Relaxed crystal structures

In2NbO3 (P6/mmm), relaxed in r2SCAN:
{"group": "P6/mmm", "cell": {"a": 5.394, "c": 10.082}, "sites": [["In", "4h", "1/3", "2/3", 0.341], ["Nb", "2c", "1/3", "2/3", 0], ["O", "6i", 0.5, 0, 0.1221]]}

In2NbO3 (Cmcm), relaxed in r2SCAN:
{"group": "Cmcm", "cell": {"a": 3.914, "b": 28.783, "c": 3.808}, "sites": [["Nb", "4c", 0, 0.0492, 0.25], ["O", "4c", 0.5, 0.0486, 0.25], ["O", "4c", 0, 0.1135, 0.25], ["O", "4c", 0, 0.9692, 0.25], ["In", "4c", 0.5, 0.1343, 0.75], ["In", "4c", 0, 0.2228, 0.25]]}

In2NbO3 (P21), relaxed in r2SCAN:
{"group": "P2_1", "cell": {"a": 11.598, "b": 5.131, "c": 39.806, "beta": 92}, "sites": [["In", "2a", 0.015, 0, 0.1138], ["In", "2a", 0.0233, 0.4517, 0.409], ["In", "2a", 0.0406, 0.7236, 0.1829], ["In", "2a", 0.0511, 0.0598, 0.941], ["In", "2a", 0.0885, 0.5492, 0.9933], ["In", "2a", 0.1268, 0.9644, 0.8654], ["In", "2a", 0.1345, 0.5594, 0.7888], ["In", "2a", 0.158, 0.0454, 0.0519], ["In", "2a", 0.1932, 0.5018, 0.1085], ["In", "2a", 0.2049, 0.9514, 0.4091], ["In", "2a", 0.2322, 0.5455, 0.9244], ["In", "2a", 0.2424, 0.4613, 0.2187], ["In", "2a", 0.2438, 0.0439, 0.1616], ["In", "2a", 0.2852, 0.0269, 0.9832], ["In", "2a", 0.2951, 0.4512, 0.591], ["In", "2a", 0.3186, 0.5401, 0.0387], ["In", "2a", 0.3481, 0.7327, 0.8263], ["In", "2a", 0.352, 0.2544, 0.8667], ["In", "2a", 0.3967, 0.9619, 0.1], ["In", "2a", 0.4201, 0.5203, 0.1583], ["In", "2a", 0.4524, 0.9294, 0.9228], ["In", "2a", 0.4616, 0.9662, 0.215], ["In", "2a", 0.4744, 0.458, 0.9732], ["In", "2a", 0.4767, 0.9512, 0.5909], ["Nb", "2a", 0.0091, 0.4463, 0.2841], ["Nb", "2a", 0.0436, 0.4648, 0.5308], ["Nb", "2a", 0.0538, 0.4433, 0.6525], ["Nb", "2a", 0.1902, 0.9415, 0.2841], ["Nb", "2a", 0.2137, 0.9646, 0.5307], ["Nb", "2a", 0.2326, 0.9425, 0.6524], ["Nb", "2a", 0.2685, 0.4392, 0.348], ["Nb", "2a", 0.286, 0.4648, 0.4693], ["Nb", "2a", 0.3095, 0.4428, 0.716], ["Nb", "2a", 0.4456, 0.9388, 0.3479], ["Nb", "2a", 0.4566, 0.9647, 0.4693], ["Nb", "2a", 0.4916, 0.9404, 0.7163], ["O", "2a", 0.0365, 0.1185, 0.3159], ["O", "2a", 0.0515, 0.7987, 0.3786], ["O", "2a", 0.0536, 0.762, 0.2642], ["O", "2a", 0.0594, 0.1088, 0.4381], ["O", "2a", 0.0631, 0.8107, 0.5034], ["O", "2a", 0.0844, 0.1154, 0.6798], ["O", "2a", 0.0837, 0.1499, 0.5573], ["O", "2a", 0.0905, 0.7589, 0.627], ["O", "2a", 0.0922, 0.8211, 0.7454], ["O", "2a", 0.1489, 0.2669, 0.2637], ["O", "2a", 0.1686, 0.297, 0.3789], ["O", "2a", 0.172, 0.6178, 0.3167], ["O", "2a", 0.1756, 0.6089, 0.4382], ["O", "2a", 0.18, 0.6497, 0.5573], ["O", "2a", 0.1876, 0.311, 0.5034], ["O", "2a", 0.1897, 0.2585, 0.627], ["O", "2a", 0.2087, 0.615, 0.6796], ["O", "2a", 0.2107, 0.3388, 0.7456], ["O", "2a", 0.2875, 0.807, 0.2551], ["O", "2a", 0.2913, 0.11, 0.321], ["O", "2a", 0.3107, 0.7544, 0.3738], ["O", "2a", 0.3125, 0.81, 0.4967], ["O", "2a", 0.3198, 0.1498, 0.4429], ["O", "2a", 0.324, 0.1085, 0.5618], ["O", "2a", 0.3296, 0.1159, 0.6844], ["O", "2a", 0.3307, 0.7983, 0.6214], ["O", "2a", 0.3618, 0.7555, 0.7361], ["O", "2a", 0.4022, 0.3126, 0.2544], ["O", "2a", 0.4091, 0.2543, 0.3738], ["O", "2a", 0.4165, 0.6098, 0.3208], ["O", "2a", 0.4165, 0.6496, 0.4429], ["O", "2a", 0.4366, 0.3102, 0.4967], ["O", "2a", 0.4405, 0.6086, 0.5618], ["O", "2a", 0.4473, 0.2964, 0.6212], ["O", "2a", 0.4528, 0.2621, 0.7367], ["O", "2a", 0.4665, 0.618, 0.6833]]}

In2NbO3 (P21), relaxed in r2SCAN:
{"group": "P2_1", "cell": {"a": 5.778, "b": 5.021, "c": 13.838, "beta": 96.11}, "sites": [["O", "2a", 0.8774, 0.5946, 0.0054], ["O", "2a", 0.6287, 0.0952, 0.0053], ["Nb", "2a", 0.5865, 0.7725, 0.0924], ["Nb", "2a", 0.9605, 0.2702, 0.0933], ["O", "2a", 0.6943, 0.4525, 0.1596], ["O", "2a", 0.8863, 0.9519, 0.1605], ["O", "2a", 0.4122, 0.9144, 0.1793], ["O", "2a", 0.1799, 0.4086, 0.1827], ["In", "2a", 0.5094, 0.2644, 0.2808], ["In", "2a", 0.0967, 0.7573, 0.2923], ["In", "2a", 0.9526, 0.2589, 0.4273], ["In", "2a", 0.5534, 0.7611, 0.4394]]}

In2NbO3 (P21/c), relaxed in r2SCAN:
{"group": "P2_1/c", "cell": {"a": 14.96, "b": 4.718, "c": 5.703, "beta": 98.3}, "sites": [["In", "4e", 0.0701, 0.0029, 0.24], ["In", "4e", 0.2154, 0.5009, 0.2268], ["Nb", "4e", 0.407, 0.5074, 0.6472], ["O", "4e", 0.3014, 0.7041, 0.5449], ["O", "4e", 0.3639, 0.2463, 0.8486], ["O", "4e", 0.4708, 0.7214, 0.366]]}

In2NbO3 (P1), relaxed in r2SCAN:
{"group": "P1", "cell": {"a": 36.301, "b": 4.804, "c": 5.698, "alpha": 89.42, "beta": 93.05, "gamma": 90.17}, "sites": [["O", "1a", 0, 0.66, 0], ["O", "1a", 0.001, 0.8463, 0.5116], ["Nb", "1a", 0.9518, 0.5093, 0.062], ["Nb", "1a", 0.9534, -0.0031, 0.5627], ["O", "1a", 0.9641, 0.2923, 0.3133], ["O", "1a", 0.9637, 0.2112, 0.8134], ["O", "1a", 0.9286, 0.6994, 0.7292], ["O", "1a", 0.9291, 0.8046, 0.2287], ["O", "1a", 0.9012, 0.3036, 0.0034], ["O", "1a", 0.9011, 0.199, 0.5015], ["Nb", "1a", 0.8775, 0.4897, 0.6713], ["Nb", "1a", 0.8762, 0.0092, 0.1757], ["O", "1a", 0.8619, 0.7309, 0.431], ["O", "1a", 0.8608, 0.7669, -0.0642], ["O", "1a", 0.833, 0.3139, 0.7257], ["O", "1a", 0.8325, 0.1905, 0.2251], ["In", "1a", 0.8018, 0.5226, 0.0043], ["In", "1a", 0.7951, 0.0289, 0.513], ["Nb", "1a", 0.0469, 0.5059, 0.9525], ["Nb", "1a", 0.0492, -0.0055, 0.4509], ["O", "1a", 0.0369, 0.2836, 0.7067], ["O", "1a", 0.0372, 0.2172, 0.2011], ["O", "1a", 0.0709, 0.7039, 0.2747], ["O", "1a", 0.075, 0.7849, 0.7778], ["O", "1a", 0.1004, 0.2862, 1.0089], ["O", "1a", 0.0992, 0.1764, 0.5222], ["In", "1a", 0.1229, 0.5016, 0.3305], ["Nb", "1a", 0.1229, 0.0221, 0.8279], ["O", "1a", 0.1444, 0.7574, 1.045], ["O", "1a", 0.1513, 0.7827, 0.5628], ["O", "1a", 0.1731, 0.2691, 0.2899], ["O", "1a", 0.1674, 0.2332, 0.772], ["In", "1a", 0.1943, 0.522, 1.0014], ["Nb", "1a", 0.1946, 0.0028, 0.5031], ["O", "1a", 0.2187, 0.7515, 0.313], ["O", "1a", 0.2201, 0.8261, 0.7991], ["O", "1a", 0.2446, 0.2972, 1.08], ["O", "1a", 0.2409, 0.255, 0.5742], ["Nb", "1a", 0.2698, 0.5147, 0.3881], ["Nb", "1a", 0.2677, 0.0271, 0.8931], ["O", "1a", 0.2867, 0.7771, 0.6077], ["O", "1a", 0.2859, 0.7684, 1.1145], ["O", "1a", 0.3124, 0.3224, 0.3427], ["O", "1a", 0.3113, 0.2198, 0.834], ["In", "1a", 0.3477, 0.5096, 1.048], ["In", "1a", 0.3446, 0.0078, 0.5696], ["In", "1a", 0.4075, 0.0021, 1.2028], ["In", "1a", 0.4081, 0.506, 0.6125], ["In", "1a", 0.4598, 0.5081, 0.0905], ["In", "1a", 0.4643, 0.0025, 0.693], ["In", "1a", 0.5201, 0.0111, 0.1315], ["In", "1a", 0.5136, 0.507, 0.538], ["In", "1a", 0.5706, 0.5147, 0.9855], ["In", "1a", 0.5739, 0.0166, 0.5823], ["In", "1a", 0.6312, 1.0242, 1.0268], ["In", "1a", 0.6245, 0.5209, 0.4342], ["In", "1a", 0.6806, 0.529, 0.8724], ["In", "1a", 0.6843, 1.0237, 0.4775], ["In", "1a", 0.7367, 0.0254, -0.0468], ["In", "1a", 0.7364, 0.5304, 0.3603]]}

In2NbO3 (P-3), relaxed in r2SCAN:
{"group": "P-3", "cell": {"a": 5.251, "c": 8.786}, "sites": [["Nb", "2d", "1/3", "2/3", 0.0167], ["O", "6g", 0.3701, 0.0026, 0.1254], ["In", "2c", 0, 0, 0.2918], ["In", "2d", "1/3", "2/3", 0.5086]]}

In2NbO3 (P-1), relaxed in r2SCAN:
{"group": "P-1", "cell": {"a": 42.023, "b": 4.803, "c": 5.759, "alpha": 91.25, "beta": 85.92, "gamma": 89.1}, "sites": [["Nb", "2i", 0.0272, 0.4916, 0.0968], ["Nb", "2i", 0.0294, 0.0261, 0.6033], ["O", "2i", 0.0119, 0.7488, 0.8463], ["O", "2i", 0.0156, 0.7697, 0.3511], ["O", "2i", 0.0473, 0.2837, 0.3824], ["O", "2i", 0.0524, 0.2276, 0.8766], ["O", "2i", 0.0721, 0.7236, 0.104], ["O", "2i", 0.0709, 0.8067, 0.6229], ["In", "2i", 0.092, 0.4929, 0.4005], ["Nb", "2i", 0.0926, -0.0317, 0.9007], ["O", "2i", 0.1108, 0.2389, 0.0974], ["O", "2i", 0.1163, 0.2053, 0.6085], ["O", "2i", 0.1353, 0.7208, 0.3221], ["O", "2i", 0.1309, 0.7561, 0.8074], ["In", "2i", 0.1538, 0.4666, 0.0177], ["Nb", "2i", 0.1541, -0.0114, 0.5161], ["O", "2i", 0.1746, 0.2341, 0.3082], ["O", "2i", 0.1758, 0.1599, 0.7918], ["O", "2i", 0.1973, 0.6867, 0.0537], ["O", "2i", 0.1943, 0.729, 0.5493], ["Nb", "2i", 0.2192, 0.4645, 0.3409], ["Nb", "2i", 0.2169, 0.9485, 0.8468], ["O", "2i", 0.2332, 0.2021, 0.5467], ["O", "2i", 0.2324, 0.2094, 0.0536], ["O", "2i", 0.2563, 0.6488, 0.2645], ["O", "2i", 0.2547, 0.7556, 0.755], ["In", "2i", 0.2856, 0.4499, -0.0631], ["In", "2i", 0.2831, -0.0199, 0.4647], ["In", "2i", 0.3361, 0.9427, 0.0355], ["In", "2i", 0.3432, 0.6165, 0.5416], ["In", "2i", 0.3827, 0.4131, 0.0935], ["In", "2i", 0.3866, 0.1162, 0.5944], ["In", "2i", 0.4291, 0.9018, 0.1481], ["In", "2i", 0.4316, 0.6096, 0.6512], ["In", "2i", 0.4762, 0.3982, 0.2136], ["In", "2i", 0.4779, 0.1029, 0.719]]}

InNbO3 (Pca21), no spin, relaxed in r2SCAN:
{"group": "Pca2_1", "cell": {"a": 5.847, "b": 10.015, "c": 5.133}, "sites": [["In", "4a", 0.0525, 0.1142, 0], ["Nb", "4a", 0.0679, 0.626, 0.0089], ["O", "4a", 0.1182, 0.5082, 0.3342], ["O", "4a", 0.1337, 0.2547, 0.6368], ["O", "4a", 0.1592, 0.7184, 0.6961]]}

InNbO3 (P21/c), no spin, relaxed in r2SCAN:
{"group": "P2_1/c", "cell": {"a": 10.654, "b": 4.818, "c": 5.688, "beta": 84.55}, "sites": [["Nb", "4e", 0.1296, 0.5101, 0.658], ["O", "4e", 0.2804, 0.69, 0.5668], ["O", "4e", 0.1833, 0.2592, 0.8757], ["O", "4e", 0.0442, 0.7115, 0.3624], ["In", "4e", 0.392, 0.4863, 0.2458]]}

In2NbO3 (P21), relaxed in r2SCAN:
{"group": "P2_1", "cell": {"a": 5.819, "b": 5.132, "c": 40.627, "beta": 90.47}, "sites": [["O", "2a", 0.8814, 0.5953, 0.0021], ["O", "2a", 0.6188, 0.0953, 0.0021], ["Nb", "2a", 0.5691, 0.7699, 0.0311], ["Nb", "2a", 0.9345, 0.2699, 0.0311], ["O", "2a", 0.6619, 0.4571, 0.054], ["O", "2a", 0.8442, 0.9571, 0.054], ["O", "2a", 0.3686, 0.8983, 0.0606], ["O", "2a", 0.1383, 0.3983, 0.0606], ["In", "2a", 0.4534, 0.2603, 0.0953], ["In", "2a", 0.0574, 0.7603, 0.0953], ["In", "2a", -0.0436, 0.2603, 0.1515], ["In", "2a", 0.5604, 0.7602, 0.1515], ["O", "2a", 0.8756, 0.8983, 0.1862], ["O", "2a", 0.645, 0.3983, 0.1862], ["O", "2a", 0.1695, 0.4571, 0.1928], ["O", "2a", 0.3519, 0.9571, 0.1928], ["Nb", "2a", 0.0794, 0.7698, 0.2156], ["Nb", "2a", 0.4447, 0.2697, 0.2157], ["O", "2a", 0.3948, 0.5953, 0.2447], ["O", "2a", 0.1326, 0.0955, 0.2447], ["O", "2a", 0.8947, 0.595, 0.2488], ["O", "2a", 0.6333, 0.095, 0.2488], ["Nb", "2a", 0.5835, 0.7692, 0.2778], ["Nb", "2a", -0.0524, 0.2694, 0.2779], ["O", "2a", 0.6732, 0.4548, 0.3006], ["O", "2a", 0.8603, 0.9548, 0.3006], ["O", "2a", 0.3826, 0.8999, 0.3072], ["O", "2a", 0.1504, 0.4, 0.3074], ["In", "2a", 0.4678, 0.2599, 0.3425], ["In", "2a", 0.0744, 0.7607, 0.342], ["In", "2a", -0.0137, 0.2565, 0.3946], ["In", "2a", 0.6094, 0.7568, 0.3919], ["In", "2a", 0.4751, 0.2612, 0.4359], ["In", "2a", 0.1035, 0.7607, 0.4384], ["In", "2a", 0.9423, 0.2626, 0.4793], ["In", "2a", 0.5745, 0.7634, 0.4812]]}

In2NbO3 (P2), relaxed in r2SCAN:
{"group": "P2", "cell": {"a": 35.754, "b": 4.809, "c": 5.734, "beta": 91.05}, "sites": [["O", "1a", 0, 0.66, 0], ["O", "1b", 0, 0.8488, 0.5], ["Nb", "2e", 0.0478, 0.4986, 0.9384], ["Nb", "2e", 0.049, 0.9971, 0.4332], ["O", "2e", 0.0359, 0.2812, 0.6959], ["O", "2e", 0.0371, 0.2177, 0.188], ["O", "2e", 0.0712, 0.7064, 0.252], ["O", "2e", 0.0753, 0.7812, 0.7563], ["O", "2e", 0.1008, 0.2788, 0.9793], ["O", "2e", 0.0988, 0.1829, 0.5009], ["In", "2e", 0.1233, 0.4992, 0.2979], ["Nb", "2e", 0.1235, 0.0016, 0.7929], ["O", "2e", 0.1467, 0.7409, -0.0016], ["O", "2e", 0.1494, 0.7927, 0.5222], ["O", "2e", 0.1736, 0.271, 0.2405], ["O", "2e", 0.1702, 0.2355, 0.7459], ["Nb", "2e", 0.1988, 0.4967, 0.948], ["Nb", "2e", 0.197, 0.0026, 0.4426], ["O", "2e", 0.2165, 0.7579, 0.7369], ["O", "2e", 0.2152, 0.7432, 0.2297], ["O", "2e", 0.242, 0.3033, 0.0067], ["O", "2e", 0.2411, 0.1944, 0.5145], ["In", "2e", 0.2759, 0.5104, 0.3182], ["In", "2e", 0.2755, 0.9752, 0.8023], ["In", "2e", 0.338, 0.0577, 0.2362], ["In", "2e", 0.3399, 0.4138, 0.7396], ["In", "2e", 0.3926, 0.5834, 0.156], ["In", "2e", 0.393, 0.8947, 0.6536], ["In", "2e", 0.4456, 0.086, 0.0886], ["In", "2e", 0.4456, 0.3918, 0.5881], ["In", "1c", 0.5, 0.587, 0], ["In", "1d", 0.5, 0.8915, 0.5]]}

In2NbO3 (P1), relaxed in r2SCAN:
{"group": "P1", "cell": {"a": 41.929, "b": 4.808, "c": 5.754, "alpha": 90.8, "beta": 86.25, "gamma": 89.48}, "sites": [["Nb", "1a", 0.0272, 0.4916, 0.0968], ["Nb", "1a", 0.0288, 0.0265, 0.6023], ["O", "1a", 0.0121, 0.7508, 0.8496], ["O", "1a", 0.0146, 0.7715, 0.3493], ["O", "1a", 0.0472, 0.289, 0.3851], ["O", "1a", 0.0518, 0.2306, 0.8799], ["O", "1a", 0.0717, 0.7277, 0.107], ["O", "1a", 0.0709, 0.8122, 0.6252], ["In", "1a", 0.092, 0.497, 0.4067], ["Nb", "1a", 0.0924, 0.9765, 0.9039], ["O", "1a", 0.1104, 0.2462, 0.1023], ["O", "1a", 0.1163, 0.214, 0.6183], ["O", "1a", 0.1351, 0.7268, 0.3252], ["O", "1a", 0.1311, 0.7691, 0.8157], ["In", "1a", 0.1537, 0.4725, 0.0193], ["Nb", "1a", 0.154, 0.9888, 0.5199], ["O", "1a", 0.1733, 0.2343, 0.3046], ["O", "1a", 0.178, 0.1882, 0.7884], ["O", "1a", 0.1972, 0.7062, 0.0559], ["O", "1a", 0.1926, 0.7543, 0.572], ["In", "1a", 0.2166, 0.4661, 0.3433], ["Nb", "1a", 0.2162, 0.9525, 0.8412], ["O", "1a", 0.2352, 0.2145, 0.0361], ["O", "1a", 0.2398, 0.1711, 0.5454], ["O", "1a", 0.2598, 0.6938, 0.2615], ["O", "1a", 0.2543, 0.729, 0.7438], ["In", "1a", 0.2781, 0.4459, 0.9556], ["Nb", "1a", 0.2783, 0.9595, 0.458], ["O", "1a", 0.2986, 0.2107, 0.2514], ["O", "1a", 0.2998, 0.1354, 0.7348], ["O", "1a", 0.3216, 0.6652, 0.9978], ["O", "1a", 0.3184, 0.7055, 0.4945], ["Nb", "1a", 0.3432, 0.4447, 0.2856], ["Nb", "1a", 0.3413, 0.9311, 0.7919], ["O", "1a", 0.3573, 0.182, 0.4929], ["O", "1a", 0.3566, 0.1902, 0.9999], ["O", "1a", 0.3804, 0.6308, 0.2121], ["O", "1a", 0.3791, 0.7389, 0.7031], ["In", "1a", 0.41, 0.4333, 0.8866], ["In", "1a", 0.4074, 0.9641, 0.4109], ["In", "1a", 0.4606, 0.9206, 0.9782], ["In", "1a", 0.4672, 0.594, 0.4816], ["In", "1a", 0.5075, 0.3932, 0.0367], ["In", "1a", 0.5107, 0.096, 0.5384], ["In", "1a", 0.554, 0.884, 0.0942], ["In", "1a", 0.5557, 0.5922, 0.5969], ["In", "1a", 0.6011, 0.383, 0.1618], ["In", "1a", 0.602, 0.0885, 0.6659], ["In", "1a", 0.6479, 0.5892, 0.7339], ["In", "1a", 0.647, 0.8845, 0.2312], ["In", "1a", 0.6946, 0.0874, 0.8016], ["In", "1a", 0.6936, 0.3823, 0.3003], ["In", "1a", 0.7404, 0.5798, 0.8579], ["In", "1a", 0.7388, 0.881, 0.3574], ["In", "1a", 0.7869, 0.0539, 0.9169], ["In", "1a", 0.7834, 0.3885, 0.4154], ["In", "1a", 0.8393, 0.5252, 0.9839], ["In", "1a", 0.8409, -0.0214, 0.4744], ["O", "1a", 0.8681, 0.3145, 0.6685], ["O", "1a", 0.8683, 0.2024, 0.1712], ["O", "1a", 0.8918, 0.7514, 0.3741], ["O", "1a", 0.8921, 0.7618, 0.8709], ["Nb", "1a", 0.9057, 0.4969, 0.5887], ["Nb", "1a", 0.9065, 0.0207, 0.0856], ["O", "1a", 0.9276, 0.29, 0.8917], ["O", "1a", 0.9282, 0.2172, 0.3908], ["O", "1a", 0.9506, 0.7137, 0.6114], ["O", "1a", 0.9496, 0.7918, 0.1141], ["Nb", "1a", 0.9719, 0.516, 0.9048], ["Nb", "1a", 0.9708, 0.9797, 0.4036], ["O", "1a", 0.9869, 0.2615, 0.1567], ["O", "1a", 0.9847, 0.2385, 0.6513]]}

NbO2 (P21/c), no spin, relaxed in r2SCAN:
{"group": "P2_1/c", "cell": {"a": 5.993, "b": 4.846, "c": 5.7, "beta": 121.81}, "sites": [["Nb", "4e", 0.2309, 0.9773, 0.0153], ["O", "4e", 0.1243, 0.228, 0.2202], ["O", "4e", 0.4045, 0.6996, 0.2962]]}

In2NbO3 (P21/c), relaxed in r2SCAN:
{"group": "P2_1/c", "cell": {"a": 29.433, "b": 4.801, "c": 5.674, "beta": 92.54}, "sites": [["In", "4e", 0.031, 0.0907, 0.292], ["In", "4e", 0.0979, 0.5772, 0.3989], ["In", "4e", 0.1779, 0.022, 0.3387], ["In", "4e", 0.461, 0.5153, 0.2656], ["Nb", "4e", 0.2725, 0.511, 0.2203], ["Nb", "4e", 0.3662, 0.0105, 0.3808], ["O", "4e", 0.2186, 0.6942, 0.1462], ["O", "4e", 0.2519, 0.253, 0.4384], ["O", "4e", 0.3037, 0.7139, 0.9194], ["O", "4e", 0.335, 0.2147, 0.6813], ["O", "4e", 0.3858, 0.7438, 0.6597], ["O", "4e", 0.4205, 0.1926, 0.4563]]}
